Relaxed surfaces of Si5N4O4 (Pmc21)

Miller indices refer to the conventional cell with roughly a = 11.6 Å, b = 5.6 Å, c = 4.9 Å. A slab's termination, or an adsorbate's site, needn't be the most stable one. Unless it was free, the lattice is the bulk crystal's, which may come from another functional.

A (010) slab (16 N, 16 O and 20 Si atoms), relaxed in PBEsol:
52
Lattice="4.8845 0 0 0 11.5714 0 0 0 23.4708" pbc="T T F"
N 4.209 2.528 6.878
O 1.374 4.455 6.941
O 1.374 7.117 6.941
N 4.209 9.043 6.878
Si 0.815 2.972 7.29
Si 0.815 8.599 7.29
O 3.566 0 7.822
Si 1.089 5.786 7.843
Si 3.499 1.607 8.086
Si 3.499 9.965 8.086
N 1.82 2.062 8.314
N 1.82 9.51 8.314
O 4.441 5.786 8.368
O 1.986 5.786 9.186
N 4.247 1.921 9.668
Si 3.52 5.786 9.714
N 4.247 9.65 9.668
Si 1.047 1.578 9.813
Si 1.047 9.993 9.813
O 1.345 0 10.083
O 3.783 4.467 10.608
O 3.783 7.104 10.608
Si 3.502 2.877 10.899
Si 3.502 8.694 10.899
N 1.815 2.517 11.052
N 1.815 9.055 11.052
N 4.257 2.517 12.419
N 4.257 9.055 12.419
Si 1.06 2.877 12.572
Si 1.06 8.694 12.572
O 1.34 4.467 12.863
O 1.34 7.104 12.863
O 3.787 0 13.388
Si 3.489 1.578 13.657
Si 3.489 9.993 13.657
N 1.805 1.921 13.803
Si 1.077 5.786 13.756
N 1.805 9.65 13.803
O 4.428 5.786 14.284
O 1.999 5.786 15.103
N 4.262 2.062 15.157
N 4.262 9.51 15.157
Si 1.056 1.607 15.385
Si 1.056 9.965 15.385
O 1.124 0 15.649
Si 3.532 5.786 15.627
Si 3.257 2.972 16.181
Si 3.257 8.599 16.181
O 3.816 4.455 16.53
O 3.816 7.117 16.53
N 1.767 2.528 16.592
N 1.767 9.043 16.592

A (100) slab (8 N, 8 O and 10 Si atoms), relaxed in PBEsol:
26
Lattice="4.8845 0 0 0 5.5596 0 0 0 25.2914" pbc="T T F"
O 0.043 2.761 5.678
Si 0.04 2.763 7.188
O 3.958 1.867 8.17
O 1.01 3.659 8.173
Si 3.601 1.88 9.775
Si 1.094 3.475 9.807
N 1.912 1.966 10.102
N 4.358 3.312 10.383
N 4.345 0.542 10.575
N 1.91 4.756 10.623
Si 1.128 0.706 10.991
Si 3.567 4.647 11.103
O 1.307 1.031 12.575
O 3.749 4.529 12.717
Si 1.125 0.912 14.188
Si 3.57 4.853 14.3
N 4.352 0.803 14.668
N 1.903 5.018 14.717
N 1.916 2.248 14.909
N 4.354 3.593 15.19
Si 3.536 2.084 15.484
Si 1.159 3.68 15.517
O 3.452 1.901 17.119
O 1.515 3.693 17.121
Si 2.482 2.797 18.104
O 2.486 2.799 19.614
